Relaxed point defects in GaTeCH3 (P312)

Each is one defect in a periodic cell, named by the atoms that it adds and removes. Nearby atoms may have rearranged, and its site needn't be the most stable one. Unless it was free, the lattice is the bulk crystal's, which may come from another functional.

Zn in place of one Ga atom (C14Ga13H42Te14Zn, charge -1), loosely relaxed in r2SCAN+rVV10:
84
Lattice="-8.1114 -7.0247 0 -10.1393 3.5124 0 0 0 -13.3893" pbc="T T T"
Ga -10.11 -5.815 -12.18
Ga -8.107 -2.384 -12.178
Ga -4.027 -2.389 -12.179
Ga -12.205 -2.316 -12.173
Ga -10.096 1.206 -12.178
Ga -6.122 1.187 -12.177
Zn -16.218 -2.34 -12.081
Te -12.178 -4.696 -10.952
Te -2.021 -1.16 -10.951
Te -8.136 -4.673 -10.868
Te -14.178 -1.168 -10.887
Te -10.135 -1.177 -10.949
Te -6.062 -1.201 -10.949
Te -8.113 2.314 -10.876
H -8.638 -6.135 -7.855
H -14.705 -4.39 -7.868
H -10.67 -4.381 -7.857
H -6.595 -4.385 -7.868
H -17.244 -3.496 -7.871
H -13.182 -3.497 -7.869
H -9.15 -3.489 -7.862
H -5.072 -3.494 -7.87
H -14.715 -2.626 -7.857
H -6.606 -2.621 -7.855
H -12.667 -0.862 -7.858
H -8.621 -0.892 -7.857
H -4.564 -0.877 -7.867
H -11.144 0.028 -7.858
H -7.099 0.001 -7.862
H -3.044 0.019 -7.869
H -4.58 0.887 -7.856
H -10.655 2.637 -7.868
H -10.683 -2.616 -7.844
H -12.678 0.9 -7.844
H -8.632 0.872 -7.847
C -8.121 -7.017 -7.462
C -14.199 -3.507 -7.462
C -10.165 -3.498 -7.451
C -6.089 -3.503 -7.462
C -12.161 0.019 -7.45
C -8.115 -0.009 -7.452
C -4.061 0.007 -7.462
C -14.193 -3.516 -5.939
C -10.154 -3.509 -5.928
C -6.082 -3.514 -5.939
C -12.154 0.007 -5.927
C -8.106 -0.018 -5.929
C -4.054 -0.003 -5.939
C -10.14 3.509 -5.94
H -7.593 -6.153 -5.534
H -13.69 -4.405 -5.544
H -9.648 -4.397 -5.536
H -5.578 -4.404 -5.546
H -15.211 -3.511 -5.534
H -11.169 -3.503 -5.517
H -7.098 -3.508 -5.532
H -13.677 -2.64 -5.533
H -9.634 -2.634 -5.524
H -5.563 -2.64 -5.532
H -11.651 -0.882 -5.534
H -7.602 -0.907 -5.534
H -3.549 -0.891 -5.544
H -13.171 0.012 -5.52
H -9.122 -0.011 -5.521
H -5.071 0.001 -5.532
H -1.017 0.003 -5.531
H -11.636 0.882 -5.519
H -7.588 0.858 -5.525
H -3.538 0.873 -5.533
H -9.635 2.62 -5.546
Te -12.165 -4.688 -2.461
Te -8.089 -4.7 -2.515
Te -14.216 -1.192 -2.505
Te -10.134 -1.183 -2.463
Te -6.074 -1.191 -2.464
Te -2.021 -1.168 -2.466
Te -8.106 2.354 -2.508
Ga -10.114 -5.823 -1.206
Ga -8.11 -2.372 -1.211
Ga -4.039 -2.369 -1.209
Ga -12.193 -2.319 -1.226
Ga -10.101 1.196 -1.211
Ga -6.111 1.185 -1.211
Ga -16.223 -2.327 -1.107

Zn in place of one Ga atom (C28Ga27H84Te28Zn, charge +1), relaxed in r2SCAN+rVV10:
168
Lattice="0 -14.0494 0 -14.195 3.5124 0 -6.0836 -3.5124 -13.3893" pbc="T T T"
Ga -8.171 -16.401 -12.158
Ga -14.119 -12.887 -12.162
Ga -10.122 -12.882 -12.187
Ga -6.093 -12.812 -12.155
Ga -12.156 -9.369 -12.187
Ga -8.122 -9.36 -12.194
Ga -16.184 -9.3 -12.154
Ga -14.178 -5.853 -12.191
Ga -10.153 -5.864 -12.194
Ga -6.131 -5.894 -12.158
Ga -18.247 -5.834 -12.178
Ga -16.181 -2.392 -12.158
Ga -12.157 -2.354 -12.189
Zn -18.251 -12.863 -11.989
Te -6.129 -15.186 -11.022
Te -16.171 -11.677 -11.029
Te -18.255 -1.217 -11.037
Te -10.168 -15.21 -10.896
Te -12.126 -11.698 -10.895
Te -8.127 -11.684 -10.902
Te -18.237 -8.176 -10.905
Te -14.157 -8.173 -10.892
Te -10.14 -8.189 -10.915
Te -6.098 -8.221 -10.896
Te -16.203 -4.719 -10.894
Te -12.163 -4.681 -10.912
Te -8.132 -4.689 -10.912
Te -14.179 -1.181 -10.912
H -4.563 -14.937 -7.899
H -7.092 -14.037 -7.875
H -8.632 -13.17 -7.874
H -4.581 -13.169 -7.895
H -6.585 -11.423 -7.859
H -17.235 -10.524 -7.903
H -5.063 -10.521 -7.859
H -6.605 -9.656 -7.855
H -4.552 -7.907 -7.878
H -4.57 -6.139 -7.88
H -14.694 -4.396 -7.859
H -10.642 -4.398 -7.86
H -6.582 -4.402 -7.902
H -17.225 -3.495 -7.875
H -13.173 -3.495 -7.86
H -9.121 -3.498 -7.86
H -5.059 -3.502 -7.905
H -14.714 -2.629 -7.86
H -10.661 -2.631 -7.86
H -6.6 -2.634 -7.908
H -16.723 -0.88 -7.902
H -8.613 -0.888 -7.871
H -15.201 0.02 -7.896
H -16.742 0.888 -7.901
H -11.147 -14.022 -7.835
H -12.688 -13.155 -7.84
H -14.698 -11.418 -7.833
H -10.646 -11.417 -7.815
H -13.175 -10.52 -7.831
H -9.124 -10.518 -7.812
H -14.713 -9.65 -7.832
H -10.663 -9.649 -7.813
H -16.716 -7.916 -7.832
H -12.67 -7.917 -7.809
H -8.622 -7.913 -7.842
H -15.194 -7.017 -7.838
H -11.148 -7.018 -7.815
H -7.101 -7.012 -7.84
H -16.734 -6.149 -7.835
H -12.688 -6.149 -7.812
H -8.641 -6.145 -7.836
H -12.668 -0.874 -7.84
C -8.112 -14.048 -7.475
C -4.06 -14.049 -7.502
C -6.084 -10.534 -7.46
C -4.052 -7.017 -7.48
C -14.193 -3.507 -7.461
C -10.142 -3.509 -7.461
C -6.08 -3.511 -7.507
C -16.223 0.009 -7.502
C -14.195 -10.53 -7.434
C -10.145 -10.528 -7.415
C -16.213 -7.027 -7.437
C -12.168 -7.027 -7.413
C -8.121 -7.025 -7.441
C -12.169 0.016 -7.44
C -4.055 -14.051 -5.977
C -8.11 -14.046 -5.952
C -4.055 -7.015 -5.956
C -6.08 -3.506 -5.983
C -16.229 0.007 -5.978
C -14.199 -10.532 -5.91
C -10.145 -10.533 -5.891
C -6.081 -10.537 -5.937
C -16.211 -7.02 -5.913
C -12.163 -7.022 -5.889
C -8.116 -7.028 -5.917
C -14.194 -3.505 -5.938
C -10.141 -3.508 -5.938
C -12.175 0.012 -5.916
H -3.553 -14.941 -5.581
H -5.074 -14.04 -5.576
H -7.589 -13.168 -5.554
H -3.534 -13.173 -5.58
H -3.556 -7.905 -5.556
H -5.077 -7.003 -5.559
H -3.535 -6.137 -5.556
H -5.58 -4.395 -5.582
H -7.101 -3.494 -5.586
H -3.055 -3.495 -5.581
H -5.561 -2.628 -5.586
H -15.728 -0.883 -5.58
H -7.611 -0.886 -5.552
H -9.13 0.016 -5.553
H -15.71 0.885 -5.577
H -11.655 -13.16 -5.515
H -13.7 -11.422 -5.511
H -9.645 -11.425 -5.496
H -5.581 -11.428 -5.54
H -15.22 -10.52 -5.514
H -11.166 -10.521 -5.493
H -7.101 -10.526 -5.536
H -3.036 -10.52 -5.514
H -13.679 -9.654 -5.511
H -9.623 -9.657 -5.491
H -5.56 -9.66 -5.538
H -15.711 -7.909 -5.512
H -11.662 -7.912 -5.49
H -7.615 -7.919 -5.523
H -13.183 -7.009 -5.489
H -9.137 -7.017 -5.517
H -7.595 -6.151 -5.518
H -15.691 -6.14 -5.52
H -11.642 -6.143 -5.496
H -13.693 -4.395 -5.539
H -9.641 -4.398 -5.54
H -15.214 -3.493 -5.539
H -11.161 -3.495 -5.54
H -13.673 -2.627 -5.54
H -9.619 -2.63 -5.54
H -11.676 -0.878 -5.519
H -13.197 0.022 -5.523
Te -8.093 -11.714 -2.486
Te -4.059 -11.7 -2.514
Te -6.058 -8.187 -2.514
Te -2.031 -8.186 -2.503
Te -12.153 -4.665 -2.484
Te -8.087 -4.678 -2.512
Te -4.058 -4.68 -2.516
Te -14.191 -1.18 -2.508
Te -10.128 -1.187 -2.507
Te -6.079 -1.172 -2.514
Te -2.037 -1.17 -2.487
Te -12.163 -11.719 -2.34
Te -14.202 -8.178 -2.335
Te -10.113 -8.177 -2.335
Ga -6.059 -12.893 -1.228
Ga -2.091 -12.897 -1.203
Ga -12.154 -9.359 -1.179
Ga -8.023 -9.387 -1.206
Ga -4.045 -9.368 -1.224
Ga -6.065 -5.854 -1.224
Ga -14.195 -5.774 -1.199
Ga -10.109 -5.773 -1.198
Ga -2.035 -5.842 -1.232
Ga -4.07 -2.352 -1.232
Ga -12.157 -2.32 -1.216
Ga -8.092 -2.345 -1.23
Ga -14.248 1.13 -1.204
Ga -10.08 1.125 -1.203
